Relaxed structures from a DFT study of these cases:
- a 2-atom Mo cluster on bare α-Al2O3(0001)
- a single Mo adatom on bare α-Al2O3(0001)
- a 3-atom Mo cluster on bare α-Al2O3(0001)
- a 4-atom Mo cluster on bare α-Al2O3(0001)
- a 5-atom Mo cluster on bare α-Al2O3(0001)
- a 6-atom Mo cluster on bare α-Al2O3(0001)

They can include metastable forms and reference structures, such as a clean host or a free molecule. Learned potentials proposed many of the starting structures, and made any amorphous part.

A slab (Al56Mo5O84), relaxed in r2SCAN+rVV10 with the first 35 atoms held:
145
Lattice="12.5758 0 0 -6.2879 10.891 0 0 0 25.3" pbc="T T F"
Al 0.001 0 2
Al 8.085 1.556 2
Al 3.594 3.112 2
Al -0.897 4.668 2
Al 7.187 6.224 2
Al 2.696 7.78 2
Al -1.796 9.336 2
O 11.002 0.59 2.137
O 1.299 1.069 2.137
O 3.871 1.453 2.137
O 6.511 2.146 2.137
O 9.383 2.625 2.137
O -0.621 3.009 2.137
O 2.019 3.702 2.137
O 4.892 4.181 2.137
O 7.464 4.565 2.137
O -2.472 5.258 2.137
O 0.401 5.737 2.137
O 2.972 6.121 2.137
O 5.612 6.814 2.137
O -4.091 7.293 2.137
O -1.519 7.677 2.137
O 1.121 8.369 2.137
O 3.994 8.848 2.137
O 6.565 9.233 2.137
O -3.37 9.925 2.137
O -0.498 10.404 2.137
O 2.074 10.789 2.137
Al 5.39 1.038 3.002
Al 0.899 2.593 3.002
Al 8.984 4.149 3.002
Al 4.492 5.705 3.002
Al 0.001 7.261 3.002
Al -4.49 8.817 3.002
Al 3.594 10.373 3.002
Al 2.695 0.517 3.286
Al 10.783 2.071 3.288
Al 6.286 3.631 3.279
Al 1.798 5.184 3.278
Al -2.694 6.747 3.282
Al 5.393 8.301 3.286
Al 0.896 9.855 3.284
O 4.274 0.062 4.279
O 6.788 0.55 4.272
O 9.588 0.952 4.31
O -0.217 1.616 4.289
O 2.293 2.113 4.263
O 5.108 2.486 4.267
O 7.883 3.168 4.288
O 10.377 3.667 4.286
O 0.609 4.052 4.28
O 3.38 4.738 4.262
O 5.908 5.231 4.283
O 8.695 5.601 4.279
O -1.118 6.274 4.285
O 1.399 6.797 4.282
O 4.214 7.163 4.277
O 6.977 7.852 4.273
O -3.079 8.337 4.286
O -0.289 8.703 4.282
O 2.467 9.397 4.303
O 4.988 9.905 4.293
O -4.778 10.266 4.283
Al 3.591 3.107 5.125
Al 8.05 1.535 5.18
Al -0.899 4.647 5.183
Al 7.192 6.254 5.176
Al 2.714 7.777 5.179
Al -1.796 9.345 5.191
Al -6.279 10.889 5.196
Al 8.988 4.157 5.533
Al -0.015 7.267 5.534
Al 5.375 1.021 5.62
Al 0.893 2.574 5.615
Al 4.51 5.72 5.602
Al -4.485 8.824 5.597
Al 3.599 10.387 5.612
O 3.854 1.674 6.445
O 6.709 2.041 6.43
O 2.216 3.591 6.42
O 4.7 4.072 6.417
O 2.971 6.349 6.426
O -0.68 10.286 6.448
O 8.374 0.13 6.492
O 11.181 0.5 6.506
O 1.133 0.963 6.483
O -0.611 3.237 6.465
O 7.494 4.747 6.484
O -2.326 5.123 6.498
O 0.222 5.669 6.472
O 5.818 6.706 6.458
O 8.303 7.198 6.47
O -1.481 7.857 6.508
O 3.794 8.751 6.483
O 6.58 9.441 6.495
O -3.188 9.808 6.482
O 9.179 2.655 6.642
O 1.227 8.192 6.592
Al 6.256 3.625 7.325
Al 1.824 5.171 7.303
Al 2.724 0.531 7.494
Al -2.701 6.74 7.515
Al 5.398 8.29 7.498
Al 0.874 9.884 7.528
Al 10.837 2.077 7.561
Al 3.597 3.107 7.679
Al 0.03 0.034 7.789
Al 8.034 1.541 7.816
Al -0.871 4.641 7.786
Al 7.164 6.226 7.771
Al 2.747 7.749 7.799
Al -1.791 9.372 7.786
Al 8.999 4.091 8.319
Al 0.037 7.287 8.362
O 5.158 2.617 8.488
O 0.698 4.211 8.547
O 3.239 4.718 8.5
O 4.117 0.009 8.597
O 6.909 0.451 8.617
O 5.995 5.102 8.573
O 8.696 5.758 8.578
O -1.252 6.194 8.581
O 4.259 7.323 8.606
O 6.799 7.744 8.648
O -2.916 8.231 8.624
O -0.279 8.932 8.636
O 2.311 9.291 8.63
O 5.179 9.797 8.631
O 9.593 1.14 8.652
O -0.325 1.562 8.653
O 2.51 2.049 8.675
O 7.602 3.111 8.691
O -1.987 3.562 8.655
O 1.602 6.59 8.665
O -4.743 10.489 8.651
Al -4.484 8.825 8.792
Al 3.599 10.372 8.813
Al 5.385 0.958 9.31
Al 0.918 2.604 9.277
Al 4.523 5.762 9.327
Mo 5.876 3.452 10.286
Mo 2.129 4.842 10.256
Mo 3.29 2.575 10.886
Mo 5.501 1.998 11.815
Mo 3.821 4.614 11.754

A slab (Al56Mo5O84, net moment 2 μB), relaxed in r2SCAN+rVV10 with the first 35 atoms held:
145
Lattice="12.5758 0 0 -6.2879 10.891 0 0 0 25.3" pbc="T T F"
Al 0.001 0 2
Al 8.085 1.556 2
Al 3.594 3.112 2
Al -0.897 4.668 2
Al 7.187 6.224 2
Al 2.696 7.78 2
Al -1.796 9.336 2
O 11.002 0.59 2.137
O 1.299 1.069 2.137
O 3.871 1.453 2.137
O 6.511 2.146 2.137
O 9.383 2.625 2.137
O -0.621 3.009 2.137
O 2.019 3.702 2.137
O 4.892 4.181 2.137
O 7.464 4.565 2.137
O -2.472 5.258 2.137
O 0.401 5.737 2.137
O 2.972 6.121 2.137
O 5.612 6.814 2.137
O -4.091 7.293 2.137
O -1.519 7.677 2.137
O 1.121 8.369 2.137
O 3.994 8.848 2.137
O 6.565 9.233 2.137
O -3.37 9.925 2.137
O -0.498 10.404 2.137
O 2.074 10.789 2.137
Al 5.39 1.038 3.002
Al 0.899 2.593 3.002
Al 8.984 4.149 3.002
Al 4.492 5.705 3.002
Al 0.001 7.261 3.002
Al -4.49 8.817 3.002
Al 3.594 10.373 3.002
Al 2.695 0.52 3.284
Al 10.778 2.076 3.284
Al 6.289 3.628 3.28
Al 1.8 5.187 3.288
Al -2.692 6.744 3.278
Al 5.387 8.299 3.281
Al 0.9 9.853 3.288
O 4.278 0.065 4.284
O 6.793 0.556 4.286
O 9.594 0.927 4.28
O -0.217 1.623 4.284
O 2.303 2.121 4.287
O 5.103 2.483 4.281
O 7.87 3.165 4.276
O 10.386 3.667 4.281
O 0.611 4.053 4.295
O 3.375 4.732 4.288
O 5.885 5.226 4.26
O 8.704 5.597 4.257
O -1.104 6.29 4.285
O 1.4 6.782 4.291
O 4.2 7.16 4.286
O 6.97 7.85 4.257
O -3.082 8.345 4.279
O -0.287 8.714 4.291
O 2.479 9.392 4.291
O 4.989 9.899 4.281
O -4.775 10.274 4.283
Al 7.188 6.222 5.099
Al -0.003 0.006 5.172
Al 8.091 1.55 5.18
Al 3.6 3.114 5.181
Al -0.902 4.668 5.181
Al 2.692 7.772 5.194
Al -1.798 9.345 5.181
Al 5.393 1.029 5.58
Al 0.899 2.603 5.591
Al 8.985 4.131 5.6
Al 4.486 5.701 5.611
Al 0.014 7.263 5.581
Al -4.494 8.833 5.597
Al 3.59 10.374 5.583
O 7.449 4.774 6.405
O -2.273 5.152 6.434
O 5.802 6.722 6.429
O 8.299 7.185 6.401
O 6.557 9.454 6.444
O 8.376 0.091 6.492
O 11.162 0.472 6.498
O 1.112 0.983 6.472
O 3.898 1.65 6.503
O 6.681 2.024 6.483
O 9.19 2.509 6.465
O -0.612 3.224 6.491
O 2.195 3.596 6.492
O 4.715 4.067 6.46
O 0.206 5.68 6.543
O 2.987 6.344 6.495
O -1.513 7.877 6.49
O 1.292 8.247 6.5
O 3.814 8.751 6.498
O -3.182 9.799 6.483
O -0.688 10.308 6.495
Al -2.708 6.734 7.333
Al 6.306 3.629 7.427
Al 5.4 8.304 7.396
Al 2.691 0.514 7.476
Al 10.758 2.091 7.495
Al 1.82 5.188 7.511
Al 0.9 9.837 7.49
Al 7.184 6.222 7.608
Al 8.088 1.569 7.77
Al 3.611 3.138 7.772
Al -0.937 4.659 7.787
Al 2.75 7.743 7.806
Al -1.837 9.307 7.786
Al -6.282 10.888 7.752
O 8.735 5.74 8.426
O 6.851 7.8 8.529
O 6.963 0.441 8.622
O 9.598 1.139 8.644
O -0.403 1.525 8.623
O 2.483 2.016 8.624
O 5.135 2.709 8.645
O 7.688 3.109 8.612
O 10.498 3.569 8.615
O 0.606 4.258 8.64
O 3.229 4.657 8.627
O 6.082 5.136 8.552
O -0.299 8.89 8.623
O 2.315 9.281 8.638
O 5.184 9.755 8.639
O -4.762 10.486 8.582
Al 5.38 1.029 8.695
O -1.365 6.199 8.691
O 1.598 6.666 8.664
Al 0.004 7.228 8.697
O 4.319 7.319 8.672
O -3.006 8.159 8.655
Al 3.603 10.37 8.729
O -2.21 10.835 8.651
Al 0.9 2.595 8.751
Al 8.966 4.12 9.196
Al 4.495 5.651 9.231
Al -4.474 8.943 9.246
Mo -3.644 6.543 10.355
Mo 6.264 7.365 10.488
Mo 6.742 5.07 10.778
Mo -4.879 8.457 11.887
Mo 7.882 6.213 12.461

A slab (Al56Mo5O84, net moment 2 μB), relaxed in PBEsol with the first 35 atoms held:
145
Lattice="12.5758 0 0 -6.2879 10.891 0 0 0 25.3" pbc="T T F"
Al 0.001 0 2
Al 8.085 1.556 2
Al 3.594 3.112 2
Al -0.897 4.668 2
Al 7.187 6.224 2
Al 2.696 7.78 2
Al -1.796 9.336 2
O 11.002 0.59 2.137
O 1.299 1.069 2.137
O 3.871 1.453 2.137
O 6.511 2.146 2.137
O 9.383 2.625 2.137
O -0.621 3.009 2.137
O 2.019 3.702 2.137
O 4.892 4.181 2.137
O 7.464 4.565 2.137
O -2.472 5.258 2.137
O 0.401 5.737 2.137
O 2.972 6.121 2.137
O 5.612 6.814 2.137
O -4.091 7.293 2.137
O -1.519 7.677 2.137
O 1.121 8.369 2.137
O 3.994 8.848 2.137
O 6.565 9.233 2.137
O -3.37 9.925 2.137
O -0.498 10.404 2.137
O 2.074 10.789 2.137
Al 5.39 1.038 3.002
Al 0.899 2.593 3.002
Al 8.984 4.149 3.002
Al 4.492 5.705 3.002
Al 0.001 7.261 3.002
Al -4.49 8.817 3.002
Al 3.594 10.373 3.002
Al 2.692 0.521 3.298
Al 10.782 2.076 3.298
Al 6.289 3.627 3.291
Al 1.793 5.183 3.297
Al -2.694 6.739 3.297
Al 5.394 8.303 3.298
Al 0.902 9.856 3.288
O 4.264 0.073 4.288
O 6.781 0.555 4.263
O 9.604 0.93 4.269
O -0.212 1.625 4.294
O 2.289 2.116 4.288
O 5.09 2.503 4.292
O 7.871 3.182 4.272
O 10.388 3.668 4.293
O 0.607 4.058 4.306
O 3.376 4.73 4.29
O 5.892 5.237 4.293
O 8.71 5.603 4.283
O -1.105 6.288 4.294
O 1.418 6.782 4.299
O 4.212 7.154 4.292
O 6.963 7.83 4.314
O -3.08 8.327 4.315
O -0.294 8.702 4.29
O 2.475 9.39 4.286
O 4.999 9.892 4.296
O -4.777 10.262 4.3
Al 8.088 1.555 5.129
Al 0.001 0.009 5.206
Al 3.564 3.103 5.201
Al -0.91 4.665 5.221
Al 7.219 6.207 5.194
Al 2.718 7.791 5.203
Al -1.802 9.354 5.192
Al 4.488 5.707 5.534
Al 0.005 7.245 5.539
Al 5.371 1.044 5.613
Al 0.886 2.599 5.615
Al 9.005 4.137 5.636
Al -4.498 8.814 5.623
Al 3.617 10.38 5.628
O 8.355 0.114 6.417
O 6.698 2.037 6.415
O 7.46 4.783 6.448
O -0.697 10.281 6.433
O 11.183 0.502 6.494
O 1.12 0.986 6.52
O 3.88 1.696 6.503
O 9.198 2.492 6.47
O -0.619 3.226 6.524
O 2.186 3.59 6.504
O 4.715 4.121 6.51
O -2.283 5.15 6.481
O 0.223 5.694 6.545
O 3.035 6.306 6.533
O 8.287 7.185 6.512
O 1.271 8.245 6.496
O 3.785 8.747 6.488
O 6.564 9.436 6.512
O -3.182 9.801 6.506
O 5.703 6.643 6.616
O -1.411 7.845 6.62
Al 6.313 3.608 7.344
Al 0.891 9.887 7.327
Al 2.714 0.532 7.532
Al 10.743 2.079 7.536
Al 1.795 5.179 7.558
Al -2.714 6.694 7.569
Al 5.366 8.347 7.568
Al 8.088 1.519 7.685
Al 12.544 0.013 7.804
Al 3.619 3.097 7.825
Al -0.964 4.636 7.849
Al 7.219 6.191 7.832
Al 2.701 7.835 7.832
Al -1.786 9.39 7.83
Al 4.506 5.754 8.277
Al -0.044 7.254 8.303
O 6.874 0.434 8.492
O 7.691 3.083 8.523
O 4.12 0.026 8.643
O 3.229 4.65 8.626
O 1.554 6.709 8.615
O 2.284 9.426 8.601
O 9.551 1.109 8.7
O -0.432 1.535 8.686
O 2.492 2.01 8.695
O 5.203 2.685 8.664
O 10.466 3.543 8.675
O 0.605 4.254 8.671
O 6.061 5.054 8.671
O 8.715 5.746 8.659
O -1.319 6.177 8.681
O 4.205 7.4 8.679
O 6.787 7.737 8.671
O -2.906 8.238 8.665
O -0.209 8.958 8.687
O 5.135 9.813 8.661
O -4.773 10.493 8.661
Al 0.896 2.59 8.767
Al -4.493 8.825 8.797
Al 5.365 1.022 9.362
Al 8.971 4.162 9.372
Al 3.652 10.337 9.398
Mo 6.634 3.322 10.296
Mo 1.083 10.205 10.277
Mo 8.802 1.519 10.808
Mo 6.631 1.48 11.634
Mo 2.694 10.454 11.905

A slab (Al56Mo5O84, net moment 2 μB), relaxed in rev-vdW-DF2 with the first 35 atoms held:
145
Lattice="12.5758 0 0 -6.2879 10.891 0 0 0 25.3" pbc="T T F"
Al 0.001 0 2
Al 8.085 1.556 2
Al 3.594 3.112 2
Al -0.897 4.668 2
Al 7.187 6.224 2
Al 2.696 7.78 2
Al -1.796 9.336 2
O 11.002 0.59 2.137
O 1.299 1.069 2.137
O 3.871 1.453 2.137
O 6.511 2.146 2.137
O 9.383 2.625 2.137
O -0.621 3.009 2.137
O 2.019 3.702 2.137
O 4.892 4.181 2.137
O 7.464 4.565 2.137
O -2.472 5.258 2.137
O 0.401 5.737 2.137
O 2.972 6.121 2.137
O 5.612 6.814 2.137
O -4.091 7.293 2.137
O -1.519 7.677 2.137
O 1.121 8.369 2.137
O 3.994 8.848 2.137
O 6.565 9.233 2.137
O -3.37 9.925 2.137
O -0.498 10.404 2.137
O 2.074 10.789 2.137
Al 5.39 1.038 3.002
Al 0.899 2.593 3.002
Al 8.984 4.149 3.002
Al 4.492 5.705 3.002
Al 0.001 7.261 3.002
Al -4.49 8.817 3.002
Al 3.594 10.373 3.002
Al 2.694 0.52 3.304
Al 10.783 2.076 3.302
Al 6.287 3.632 3.299
Al 1.796 5.185 3.307
Al -2.695 6.739 3.306
Al 5.393 8.3 3.304
Al 0.9 9.853 3.296
O 4.267 0.068 4.3
O 6.785 0.553 4.277
O 9.606 0.932 4.278
O -0.212 1.623 4.302
O 2.296 2.116 4.301
O 5.096 2.496 4.297
O 7.87 3.181 4.285
O 10.387 3.669 4.303
O 0.609 4.052 4.312
O 3.373 4.734 4.306
O 5.888 5.231 4.301
O 8.702 5.604 4.299
O -1.112 6.289 4.308
O 1.404 6.782 4.306
O 4.211 7.157 4.301
O 6.97 7.84 4.307
O -3.081 8.331 4.314
O -0.29 8.704 4.303
O 2.477 9.392 4.296
O 4.999 9.892 4.306
O -4.773 10.269 4.303
Al 8.09 1.555 5.134
Al 0.008 0.006 5.207
Al 3.579 3.111 5.204
Al -0.905 4.667 5.219
Al 7.193 6.221 5.199
Al 2.707 7.779 5.194
Al -1.799 9.341 5.201
Al 5.37 1.04 5.624
Al 0.895 2.597 5.628
Al 8.995 4.147 5.644
Al 4.487 5.714 5.612
Al -0.004 7.245 5.6
Al -4.489 8.815 5.629
Al 3.619 10.374 5.633
O 8.363 0.115 6.437
O 6.694 2.035 6.444
O 11.184 0.499 6.508
O 1.122 0.983 6.533
O 3.879 1.685 6.519
O 9.204 2.497 6.485
O -0.622 3.214 6.536
O 2.192 3.595 6.526
O 4.71 4.088 6.516
O 7.45 4.782 6.476
O -2.285 5.148 6.508
O 0.218 5.656 6.543
O 2.983 6.331 6.525
O 8.306 7.193 6.524
O 1.282 8.261 6.515
O 3.793 8.743 6.511
O 6.573 9.439 6.512
O -3.186 9.81 6.518
O -0.688 10.279 6.464
O 5.769 6.69 6.556
O -1.456 7.87 6.605
Al 0.901 9.886 7.337
Al 6.297 3.612 7.376
Al 2.714 0.527 7.538
Al 10.758 2.073 7.523
Al 1.792 5.183 7.529
Al 5.387 8.318 7.53
Al -2.709 6.713 7.556
Al 8.082 1.536 7.693
Al 12.558 0.005 7.81
Al 3.623 3.097 7.828
Al -0.953 4.635 7.843
Al 7.207 6.201 7.816
Al 2.696 7.819 7.805
Al -1.79 9.377 7.831
O 6.882 0.437 8.525
O 7.7 3.101 8.552
O 2.278 9.414 8.647
O 4.12 0.015 8.652
O 9.561 1.075 8.697
O -0.425 1.526 8.71
O 2.49 2.013 8.713
O 5.192 2.691 8.713
O 10.475 3.533 8.703
O 0.606 4.254 8.694
O 3.203 4.634 8.685
O 6.064 5.075 8.721
O 8.708 5.762 8.669
O -1.325 6.165 8.722
O 1.579 6.699 8.675
Al -0.027 7.25 8.686
O 4.196 7.406 8.715
O 6.787 7.731 8.693
O -2.9 8.237 8.702
O 5.158 9.784 8.654
O -4.77 10.48 8.685
Al 4.483 5.737 8.812
O -0.22 8.967 8.771
Al 0.897 2.589 8.853
Al -4.491 8.815 8.871
Al 8.969 4.176 9.346
Al 5.348 1.019 9.368
Al 3.681 10.289 9.377
Mo 1.072 10.253 10.334
Mo 6.664 3.285 10.44
Mo 8.94 1.508 10.742
Mo 6.655 1.449 11.653
Mo 2.82 10.52 11.925

A slab (Al56Mo5O84, net moment 2 μB), relaxed in PBEsol with the first 35 atoms held:
145
Lattice="12.5758 0 0 -6.2879 10.891 0 0 0 25.3" pbc="T T F"
Al 0.001 0 2
Al 8.085 1.556 2
Al 3.594 3.112 2
Al -0.897 4.668 2
Al 7.187 6.224 2
Al 2.696 7.78 2
Al -1.796 9.336 2
O 11.002 0.59 2.137
O 1.299 1.069 2.137
O 3.871 1.453 2.137
O 6.511 2.146 2.137
O 9.383 2.625 2.137
O -0.621 3.009 2.137
O 2.019 3.702 2.137
O 4.892 4.181 2.137
O 7.464 4.565 2.137
O -2.472 5.258 2.137
O 0.401 5.737 2.137
O 2.972 6.121 2.137
O 5.612 6.814 2.137
O -4.091 7.293 2.137
O -1.519 7.677 2.137
O 1.121 8.369 2.137
O 3.994 8.848 2.137
O 6.565 9.233 2.137
O -3.37 9.925 2.137
O -0.498 10.404 2.137
O 2.074 10.789 2.137
Al 5.39 1.038 3.002
Al 0.899 2.593 3.002
Al 8.984 4.149 3.002
Al 4.492 5.705 3.002
Al 0.001 7.261 3.002
Al -4.49 8.817 3.002
Al 3.594 10.373 3.002
Al 2.695 0.52 3.296
Al 10.778 2.076 3.295
Al 6.29 3.628 3.292
Al 1.8 5.187 3.299
Al -2.692 6.744 3.29
Al 5.387 8.298 3.292
Al 0.9 9.853 3.298
O 4.277 0.067 4.293
O 6.793 0.553 4.296
O 9.595 0.926 4.288
O -0.218 1.624 4.294
O 2.303 2.119 4.298
O 5.105 2.483 4.289
O 7.868 3.165 4.285
O 10.386 3.664 4.29
O 0.613 4.054 4.306
O 3.373 4.734 4.298
O 5.883 5.224 4.269
O 8.707 5.596 4.266
O -1.105 6.292 4.295
O 1.399 6.78 4.3
O 4.201 7.16 4.296
O 6.97 7.853 4.267
O -3.082 8.343 4.288
O -0.285 8.716 4.301
O 2.477 9.392 4.301
O 4.988 9.897 4.291
O -4.772 10.275 4.292
Al 7.188 6.221 5.111
Al -0.003 0.005 5.185
Al 8.092 1.55 5.192
Al 3.602 3.114 5.195
Al -0.903 4.668 5.195
Al 2.692 7.771 5.208
Al -1.799 9.347 5.195
Al 5.393 1.028 5.591
Al 0.899 2.603 5.604
Al 8.984 4.132 5.615
Al 4.487 5.701 5.626
Al 0.013 7.264 5.592
Al -4.494 8.832 5.612
Al 3.589 10.373 5.594
O 7.446 4.774 6.42
O 5.803 6.726 6.445
O 8.302 7.183 6.418
O 8.379 0.087 6.513
O 11.158 0.47 6.52
O 1.113 0.985 6.492
O 3.901 1.647 6.524
O 6.679 2.021 6.501
O 9.19 2.506 6.48
O -0.611 3.224 6.513
O 2.193 3.596 6.514
O 4.716 4.066 6.476
O -2.273 5.152 6.452
O 2.987 6.344 6.513
O -1.509 7.877 6.51
O 1.289 8.245 6.523
O 3.813 8.753 6.52
O 6.556 9.456 6.461
O -3.181 9.798 6.502
O -0.687 10.312 6.517
O 0.205 5.687 6.569
Al -2.708 6.735 7.361
Al 5.401 8.303 7.422
Al 2.691 0.513 7.503
Al 10.755 2.093 7.522
Al 6.308 3.629 7.45
Al 1.823 5.189 7.541
Al 0.9 9.836 7.519
Al 7.183 6.223 7.634
Al 8.089 1.569 7.794
Al 3.615 3.141 7.797
Al -0.943 4.659 7.815
Al 2.753 7.74 7.835
Al -1.839 9.307 7.813
Al -6.283 10.885 7.777
O 8.734 5.739 8.458
O 7.681 3.106 8.641
O 6.088 5.132 8.583
O 6.851 7.802 8.556
O -4.762 10.494 8.617
O 6.97 0.436 8.654
Al 5.379 1.028 8.666
O 9.599 1.149 8.68
O -0.413 1.522 8.654
O 2.492 2.011 8.654
Al 0.9 2.595 8.728
O 5.14 2.717 8.674
O 10.5 3.564 8.653
O 0.606 4.268 8.673
O 3.226 4.657 8.664
O -1.376 6.2 8.722
O 1.607 6.661 8.703
Al 0.005 7.225 8.66
O 4.327 7.324 8.71
O -3.005 8.151 8.691
O -0.299 8.896 8.655
O 2.307 9.276 8.671
O 5.191 9.747 8.671
Al 3.602 10.371 8.701
O -2.219 10.831 8.687
Al 8.962 4.114 9.249
Al 4.499 5.649 9.282
Al -4.473 8.948 9.292
Mo -3.658 6.543 10.372
Mo 6.27 7.365 10.506
Mo 6.752 5.073 10.784
Mo -4.876 8.447 11.908
Mo 7.879 6.209 12.471

A slab (Al56Mo5O84, net moment 2 μB), relaxed in rev-vdW-DF2 with the first 35 atoms held:
145
Lattice="12.5758 0 0 -6.2879 10.891 0 0 0 25.3" pbc="T T F"
Al 0.001 0 2
Al 8.085 1.556 2
Al 3.594 3.112 2
Al -0.897 4.668 2
Al 7.187 6.224 2
Al 2.696 7.78 2
Al -1.796 9.336 2
O 11.002 0.59 2.137
O 1.299 1.069 2.137
O 3.871 1.453 2.137
O 6.511 2.146 2.137
O 9.383 2.625 2.137
O -0.621 3.009 2.137
O 2.019 3.702 2.137
O 4.892 4.181 2.137
O 7.464 4.565 2.137
O -2.472 5.258 2.137
O 0.401 5.737 2.137
O 2.972 6.121 2.137
O 5.612 6.814 2.137
O -4.091 7.293 2.137
O -1.519 7.677 2.137
O 1.121 8.369 2.137
O 3.994 8.848 2.137
O 6.565 9.233 2.137
O -3.37 9.925 2.137
O -0.498 10.404 2.137
O 2.074 10.789 2.137
Al 5.39 1.038 3.002
Al 0.899 2.593 3.002
Al 8.984 4.149 3.002
Al 4.492 5.705 3.002
Al 0.001 7.261 3.002
Al -4.49 8.817 3.002
Al 3.594 10.373 3.002
Al 2.695 0.52 3.304
Al 10.778 2.076 3.303
Al 6.289 3.627 3.299
Al 1.799 5.187 3.307
Al -2.691 6.744 3.297
Al 5.387 8.299 3.3
Al 0.9 9.853 3.307
O 4.275 0.065 4.303
O 6.792 0.553 4.305
O 9.595 0.928 4.299
O -0.219 1.624 4.302
O 2.303 2.118 4.305
O 5.105 2.485 4.3
O 7.868 3.166 4.295
O 10.387 3.665 4.3
O 0.613 4.054 4.313
O 3.373 4.733 4.307
O 5.885 5.224 4.279
O 8.706 5.599 4.276
O -1.107 6.29 4.305
O 1.401 6.779 4.311
O 4.202 7.161 4.306
O 6.968 7.851 4.277
O -3.082 8.342 4.298
O -0.284 8.715 4.311
O 2.477 9.393 4.311
O 4.99 9.896 4.301
O -4.773 10.275 4.301
Al 7.188 6.221 5.124
Al -0.003 0.007 5.196
Al 8.09 1.55 5.203
Al 3.6 3.113 5.205
Al -0.902 4.667 5.206
Al 2.693 7.773 5.219
Al -1.797 9.344 5.206
Al 5.392 1.028 5.614
Al 0.899 2.603 5.623
Al 8.985 4.132 5.629
Al 4.487 5.7 5.641
Al 0.014 7.263 5.615
Al -4.494 8.834 5.626
Al 3.59 10.375 5.616
O 7.449 4.773 6.444
O 8.301 7.186 6.441
O 8.373 0.09 6.529
O 11.163 0.476 6.536
O 1.115 0.982 6.507
O 3.893 1.65 6.539
O 6.681 2.026 6.518
O 9.193 2.507 6.5
O -0.614 3.223 6.528
O 2.195 3.599 6.528
O 4.719 4.068 6.499
O -2.276 5.155 6.474
O 2.986 6.341 6.533
O 5.801 6.724 6.468
O -1.513 7.875 6.529
O 1.294 8.25 6.539
O 3.816 8.75 6.537
O 6.556 9.452 6.482
O -3.183 9.801 6.521
O -0.685 10.304 6.532
O 0.208 5.675 6.581
Al -2.709 6.735 7.382
Al 5.4 8.304 7.442
Al 2.69 0.517 7.517
Al 10.759 2.092 7.537
Al 6.308 3.629 7.472
Al 0.9 9.837 7.532
Al 1.819 5.187 7.554
Al 7.182 6.222 7.659
Al 8.088 1.567 7.814
Al 3.611 3.139 7.817
Al -0.938 4.658 7.834
Al -1.836 9.308 7.832
Al -6.283 10.889 7.796
Al 2.751 7.743 7.854
O 8.733 5.74 8.494
O 6.084 5.135 8.616
O 6.853 7.802 8.589
O -4.762 10.495 8.638
O 6.968 0.438 8.685
O 9.598 1.144 8.706
O -0.408 1.522 8.686
O 2.488 2.015 8.686
O 5.135 2.715 8.708
O 7.685 3.104 8.667
O 10.501 3.565 8.675
O 0.605 4.263 8.705
O 3.224 4.656 8.686
O 1.604 6.664 8.73
O 4.322 7.322 8.737
O -3.002 8.158 8.72
O -0.299 8.897 8.69
O 2.311 9.278 8.703
O 5.189 9.753 8.703
O -2.215 10.832 8.715
Al 5.38 1.029 8.79
Al 0.9 2.595 8.839
O -1.37 6.197 8.76
Al 0.005 7.23 8.79
Al 3.603 10.371 8.821
Al 8.967 4.109 9.278
Al 4.491 5.647 9.314
Al -4.47 8.955 9.319
Mo -3.646 6.543 10.422
Mo 6.263 7.375 10.552
Mo 6.749 5.068 10.844
Mo -4.878 8.475 11.959
Mo 7.887 6.221 12.537
